Relaxed crystal structures

Sr2ScTaO6 (C2/m), relaxed in HSE06:
{"group": "I2/m", "cell": {"a": 5.719, "b": 5.695, "c": 8.019, "beta": 90.12}, "sites": [["Sr", "4i", 0.5058, 0, 0.2498], ["Sc", "2a", 0, 0, 0], ["Ta", "2c", 0, 0, 0.5], ["O", "4i", 0.0655, 0, 0.2573], ["O", "8j", 0.2575, 0.2559, -0.0352]]}

Sr2ScSbO6 (C2/m), relaxed in HSE06:
{"group": "I2/m", "cell": {"a": 5.706, "b": 5.678, "c": 8.005, "beta": 90.13}, "sites": [["Sr", "4i", 0.505, 0, 0.2494], ["Sc", "2a", 0, 0, 0], ["Sb", "2c", 0, 0, 0.5], ["O", "4i", 0.0616, 0, 0.2573], ["O", "8j", 0.2577, 0.2559, -0.0328]]}

Sr2ScAsO6 (Fm-3m), relaxed in HSE06:
{"group": "Fm-3m", "cell": {"a": 7.794}, "sites": [["Sr", "8c", 0.25, 0.25, 0.25], ["Sc", "4a", 0, 0, 0], ["As", "4b", 0.5, 0.5, 0.5], ["O", "24e", 0.2654, 0, 0]]}
